Relaxed structures: Pm-3m YbPd(110) on Fm-3m Au(110)

3 cells of YbPd(110) on 4 of Au(110), with [1-11] along [1-10]; the film is strained by −1.0% and −1.0% in the plane and +1.1% along its normal. The learned potential PET-MAD placed the film on the substrate, for up to three pairs of terminations. DFT then relaxed up to 6 Å on each side of the interface, with the rest of the substrate held and the rest of the film rigid, and the same atoms of each slab alone.

The interface (32 Au, 15 Pd and 15 Yb atoms), relaxed in r2SCAN+rVV10:
62
Lattice="5.8147 0 0 0 8.2232 0 0 0 35.84" pbc="T T F"
Au 1.46 2.052 6.603
Au 4.367 2.052 6.603
Au 1.46 6.164 6.603
Au 4.367 6.164 6.603
Au 0.004 4.108 7.862
Au 2.912 4.108 7.862
Au 0.004 8.22 7.862
Au 2.912 8.22 7.862
Au 1.458 2.054 9.446
Au 4.365 2.054 9.446
Au 1.458 6.166 9.446
Au 4.365 6.166 9.446
Au 0.002 0.001 10.86
Au 2.909 0.001 10.86
Au 0.002 4.112 10.86
Au 2.909 4.112 10.86
Au 1.458 2.054 12.322
Au 4.355 2.059 12.325
Au 1.467 6.161 12.338
Au 4.344 6.182 12.339
Au 5.803 4.167 13.731
Au 0.003 8.173 13.739
Au 2.868 -0.001 13.811
Au 2.938 4.123 13.803
Au 4.415 1.963 15.211
Au 1.388 2.153 15.204
Au 1.53 6.127 15.346
Au 4.27 6.231 15.351
Au 5.766 4.238 16.569
Au 0.037 8.109 16.59
Au 3.006 3.834 16.741
Au 2.795 0.311 16.774
Yb 5.792 2.077 18.462
Yb 1.598 5.074 18.803
Yb 4.207 7.326 18.852
Pd 2.875 2.097 19.007
Pd 4.51 4.606 19.031
Pd 1.283 7.794 19.064
Pd 5.001 0.739 21.226
Pd 0.939 3.383 21.201
Pd 2.933 6.151 21.297
Yb 2.072 0.702 21.428
Yb 3.861 3.409 21.413
Yb 0.033 6.169 21.464
Yb 0.051 2.057 23.866
Pd 2.958 2.057 23.866
Yb 1.989 4.798 23.866
Pd 4.896 4.798 23.866
Pd 1.02 7.539 23.866
Yb 3.927 7.539 23.866
Yb 1.986 0.688 26.346
Yb 3.925 3.429 26.346
Yb 0.048 6.17 26.346
Pd 4.892 0.687 26.565
Pd 1.016 3.428 26.565
Pd 2.954 6.169 26.565
Pd 2.95 2.062 28.66
Pd 4.888 4.803 28.66
Pd 1.012 7.544 28.66
Yb 0.044 2.062 29.123
Yb 1.982 4.803 29.123
Yb 3.92 7.544 29.123

The strained slab of Pm-3m YbPd(110) alone (15 Pd and 15 Yb atoms), relaxed in r2SCAN+rVV10:
30
Lattice="5.8147 0 0 0 8.2232 0 0 0 24" pbc="T T F"
Yb 0.051 2.061 6.903
Yb 1.99 4.802 6.904
Yb 3.928 7.542 6.904
Pd 2.958 2.06 7.258
Pd 4.897 4.802 7.259
Pd 1.021 7.543 7.258
Pd 4.899 0.689 9.4
Pd 1.022 3.43 9.4
Pd 2.961 6.172 9.4
Yb 1.991 0.689 9.559
Yb 3.929 3.43 9.559
Yb 0.054 6.171 9.559
Yb 0.055 2.058 12.003
Pd 2.962 2.058 12.003
Yb 1.993 4.799 12.003
Pd 4.901 4.799 12.003
Pd 1.024 7.54 12.003
Yb 3.931 7.54 12.003
Yb 1.991 0.69 14.483
Yb 3.929 3.431 14.483
Yb 0.053 6.172 14.483
Pd 4.897 0.689 14.702
Pd 1.02 3.43 14.702
Pd 2.958 6.171 14.702
Pd 2.954 2.063 16.797
Pd 4.892 4.804 16.797
Pd 1.016 7.546 16.797
Yb 0.048 2.064 17.26
Yb 1.986 4.805 17.26
Yb 3.924 7.546 17.26
